Relaxed structures: Fm-3m TiN(100) on F-43m LuNiSb(100)

9 cells of TiN(100) on 4 of LuNiSb(100), with [01-1] along [01-1]; the film is strained by −2.4% and −2.4% in the plane and +1.0% along its normal. The learned potential PET-MAD placed the film on the substrate, for up to three pairs of terminations. DFT then relaxed up to 6 Å on each side of the interface, with the rest of the substrate held and the rest of the film rigid, and the same atoms of each slab alone.

The interface (32 Lu, 54 N, 32 Ni, 32 Sb and 54 Ti atoms), relaxed in r2SCAN+rVV10:
204
Lattice="0 8.7661 0 -8.7661 0 0 0 0 50.4" pbc="T T F"
Ni -4.383 2.19 6.852
Ni 0 6.573 6.852
Sb -0.002 0.011 8.004
Sb -4.385 4.394 8.004
Sb -0.003 4.366 8.006
Sb -4.386 8.749 8.006
Lu -6.639 2.19 8.08
Lu -2.131 2.19 8.081
Lu -6.514 6.573 8.081
Lu -2.256 6.573 8.08
Ni -6.575 4.382 9.622
Ni -2.193 4.381 9.622
Ni -6.576 8.765 9.622
Ni -2.192 8.765 9.622
Lu -4.385 0.005 11.152
Sb -6.581 2.191 11.159
Sb -2.187 2.188 11.159
Lu -4.382 4.377 11.152
Lu -0.002 4.388 11.152
Sb -6.57 6.572 11.159
Sb -2.198 6.574 11.159
Lu -8.765 8.76 11.152
Ni -4.383 2.192 12.7
Ni 0 2.192 12.7
Ni -4.383 6.575 12.7
Ni 0 6.575 12.7
Sb -4.383 0 14.249
Sb 0 0 14.249
Lu -6.575 2.192 14.249
Lu -2.192 2.192 14.249
Sb -4.383 4.383 14.249
Sb 0 4.383 14.249
Lu -6.575 6.575 14.249
Lu -2.192 6.575 14.249
Ni -6.575 0 15.799
Ni -2.192 0 15.799
Ni -6.575 4.383 15.799
Ni -2.192 4.383 15.799
Lu -4.383 0 17.349
Lu 0 0 17.349
Sb -6.575 2.192 17.349
Sb -2.192 2.192 17.349
Lu -4.383 4.383 17.349
Lu 0 4.383 17.349
Sb -6.575 6.575 17.349
Sb -2.192 6.575 17.349
Ni -4.383 2.192 18.898
Ni 0 2.192 18.898
Ni -4.383 6.575 18.898
Ni 0 6.575 18.898
Sb -4.383 0 20.448
Sb 0 0 20.448
Lu -6.575 2.192 20.448
Lu -2.192 2.192 20.448
Sb -4.383 4.383 20.448
Sb 0 4.383 20.448
Lu -6.575 6.575 20.448
Lu -2.192 6.575 20.448
Ni -6.575 0 21.998
Ni -2.192 0 21.998
Ni -6.575 4.383 21.998
Ni -2.192 4.383 21.998
Lu -4.383 0 23.547
Lu 0 0 23.547
Sb -6.575 2.192 23.547
Sb -2.192 2.192 23.547
Lu -4.383 4.383 23.547
Lu 0 4.383 23.547
Sb -6.575 6.575 23.547
Sb -2.192 6.575 23.547
Ni -4.383 2.192 25.097
Ni 0 2.192 25.097
Ni -4.383 6.575 25.097
Ni 0 6.575 25.097
Lu -2.187 2.171 26.586
Sb -8.758 4.386 26.605
Sb -4.392 4.38 26.605
Lu -2.197 6.595 26.586
Sb -4.392 0.012 26.726
Lu -6.582 2.166 26.668
Lu -6.568 6.601 26.668
Sb -8.758 8.754 26.726
Ni -2.192 4.383 28.062
Ni -2.192 0 28.195
Ni -6.575 4.383 28.156
Ni -6.575 0 28.341
Sb -2.174 2.178 29.597
Lu -4.398 4.076 29.632
Lu -8.753 4.691 29.632
Sb -2.212 6.589 29.597
Sb -6.742 2.174 29.81
Sb -6.41 6.593 29.81
Lu -4.269 0.038 30.059
Lu -0.117 8.729 30.059
Ni -0.256 2.639 31.067
Ni -4.13 6.129 31.067
N -3.699 0.041 32.568
N -0.691 8.728 32.569
Ti -2.195 1.472 32.72
Ti -2.195 7.296 32.72
N -6.578 0.001 32.811
N -3.664 2.945 32.769
Ti -2.195 4.385 32.794
N -0.726 5.824 32.77
Ti -7.963 1.434 32.929
Ti -5.131 1.522 32.904
N -6.563 2.941 32.916
N -0.724 2.903 32.862
Ti -8.011 4.377 32.924
Ti -5.145 4.392 32.923
N -6.593 5.828 32.915
N -3.666 5.865 32.862
Ti -8.024 7.247 32.905
Ti -5.193 7.334 32.928
Ti -3.635 0.009 34.897
N -8.046 1.456 34.935
N -5.108 1.462 34.924
N -2.193 1.453 34.861
Ti -0.754 2.908 34.949
N -8.047 4.378 34.934
N -5.109 4.391 34.934
N -2.195 4.384 34.857
Ti -3.636 5.86 34.949
N -8.048 7.307 34.924
N -5.111 7.313 34.935
N -2.197 7.316 34.861
Ti -0.755 8.759 34.897
Ti -6.578 0.002 35.004
Ti -6.572 2.924 35.038
Ti -3.632 2.921 34.966
Ti -6.583 5.844 35.038
Ti -0.759 5.848 34.966
Ti -5.108 1.469 37.05
N -6.578 0.001 37.106
N -0.741 0.004 37.063
Ti -8.036 1.459 37.053
Ti -2.202 1.465 37.054
N -6.578 2.923 37.126
N -3.65 2.924 37.089
N -0.736 2.918 37.077
Ti -8.045 4.386 37.076
Ti -5.11 4.382 37.076
Ti -2.195 4.384 37.066
N -6.577 5.846 37.126
N -0.739 5.844 37.089
N -3.654 5.851 37.077
Ti -8.048 7.3 37.05
Ti -5.12 7.31 37.053
Ti -2.188 7.303 37.054
N -3.649 8.764 37.062
Ti -6.578 0.002 39.212
Ti -3.656 0.002 39.212
Ti -0.734 0.002 39.212
N -8.038 1.462 39.179
N -5.116 1.462 39.179
N -2.194 1.462 39.179
Ti -6.578 2.924 39.212
Ti -3.656 2.924 39.212
Ti -0.734 2.924 39.212
N -8.038 4.384 39.179
N -5.116 4.384 39.179
N -2.194 4.384 39.179
Ti -6.578 5.846 39.212
Ti -3.656 5.846 39.212
Ti -0.734 5.846 39.212
N -8.038 7.306 39.179
N -5.116 7.306 39.179
N -2.194 7.306 39.179
N -6.579 0 41.326
N -3.657 0 41.326
N -0.735 0 41.326
Ti -8.042 1.461 41.303
Ti -5.12 1.461 41.303
Ti -2.197 1.461 41.303
N -6.579 2.922 41.326
N -3.657 2.922 41.326
N -0.735 2.922 41.326
Ti -8.042 4.383 41.303
Ti -5.12 4.383 41.303
Ti -2.197 4.383 41.303
N -6.579 5.844 41.326
N -3.657 5.844 41.326
N -0.735 5.844 41.326
Ti -8.042 7.305 41.303
Ti -5.12 7.305 41.303
Ti -2.197 7.305 41.303
Ti -6.578 0 43.33
Ti -3.656 0 43.33
Ti -0.734 0 43.33
Ti -6.578 2.922 43.33
Ti -3.656 2.922 43.33
Ti -0.734 2.922 43.33
Ti -6.578 5.844 43.33
Ti -3.656 5.844 43.33
Ti -0.734 5.844 43.33
N -8.039 1.462 43.54
N -5.117 1.462 43.54
N -2.195 1.462 43.54
N -8.039 4.384 43.54
N -5.117 4.384 43.54
N -2.195 4.384 43.54
N -8.039 7.306 43.54
N -5.117 7.306 43.54
N -2.195 7.306 43.54

The strained slab of Fm-3m TiN(100) alone (54 N and 54 Ti atoms), relaxed in r2SCAN+rVV10:
108
Lattice="0 8.7661 0 -8.7661 0 0 0 0 24" pbc="T T F"
N -6.577 0.002 6.617
N -3.655 0.002 6.617
N -0.733 0.002 6.617
N -6.577 2.924 6.617
N -3.655 2.924 6.617
N -0.733 2.924 6.617
N -6.577 5.846 6.617
N -3.655 5.846 6.617
N -0.733 5.846 6.617
Ti -8.038 1.463 6.813
Ti -5.116 1.463 6.813
Ti -2.194 1.463 6.813
Ti -8.038 4.385 6.813
Ti -5.116 4.385 6.813
Ti -2.194 4.385 6.813
Ti -8.038 7.307 6.813
Ti -5.116 7.307 6.813
Ti -2.194 7.307 6.813
N -8.038 1.463 8.797
N -5.116 1.463 8.797
N -2.193 1.463 8.797
N -8.038 4.385 8.797
N -5.116 4.386 8.797
N -2.194 4.386 8.797
N -8.038 7.308 8.797
N -5.115 7.307 8.797
N -2.194 7.307 8.797
Ti -6.577 0.002 8.866
Ti -3.655 0.003 8.866
Ti -0.733 0.002 8.866
Ti -6.577 2.924 8.866
Ti -3.655 2.924 8.866
Ti -0.733 2.925 8.866
Ti -6.577 5.847 8.866
Ti -3.655 5.846 8.866
Ti -0.732 5.846 8.866
Ti -8.038 1.463 10.91
Ti -5.116 1.463 10.91
Ti -2.194 1.463 10.91
Ti -8.038 4.385 10.91
Ti -5.116 4.385 10.91
Ti -2.194 4.385 10.91
Ti -8.038 7.307 10.91
Ti -5.116 7.307 10.91
Ti -2.194 7.307 10.91
N -6.577 0.002 10.975
N -3.655 0.002 10.975
N -0.733 0.002 10.975
N -6.577 2.924 10.975
N -3.655 2.924 10.975
N -0.733 2.924 10.975
N -6.577 5.846 10.975
N -3.655 5.846 10.975
N -0.733 5.846 10.975
Ti -6.577 0.003 13.085
Ti -3.655 0.003 13.085
Ti -0.733 0.003 13.085
N -8.037 1.462 13.052
N -5.115 1.462 13.052
N -2.193 1.462 13.052
Ti -6.577 2.925 13.085
Ti -3.655 2.925 13.085
Ti -0.733 2.925 13.085
N -8.037 4.384 13.052
N -5.115 4.384 13.052
N -2.193 4.384 13.052
Ti -6.577 5.847 13.085
Ti -3.655 5.847 13.085
Ti -0.733 5.847 13.085
N -8.037 7.306 13.052
N -5.115 7.306 13.052
N -2.193 7.306 13.052
N -6.578 0.001 15.199
N -3.656 0.001 15.199
N -0.734 0.001 15.199
Ti -8.04 1.462 15.176
Ti -5.118 1.462 15.176
Ti -2.196 1.462 15.176
N -6.578 2.923 15.199
N -3.656 2.923 15.199
N -0.734 2.923 15.199
Ti -8.04 4.384 15.176
Ti -5.118 4.384 15.176
Ti -2.196 4.384 15.176
N -6.578 5.845 15.199
N -3.656 5.845 15.199
N -0.734 5.845 15.199
Ti -8.04 7.306 15.176
Ti -5.118 7.306 15.176
Ti -2.196 7.306 15.176
Ti -6.577 0 17.203
Ti -3.655 0 17.203
Ti -0.733 0 17.203
Ti -6.577 2.922 17.203
Ti -3.655 2.922 17.203
Ti -0.733 2.922 17.203
Ti -6.577 5.844 17.203
Ti -3.655 5.844 17.203
Ti -0.733 5.844 17.203
N -8.038 1.463 17.414
N -5.116 1.463 17.414
N -2.194 1.463 17.414
N -8.038 4.385 17.414
N -5.116 4.385 17.414
N -2.194 4.385 17.414
N -8.038 7.307 17.414
N -5.116 7.307 17.414
N -2.194 7.307 17.414
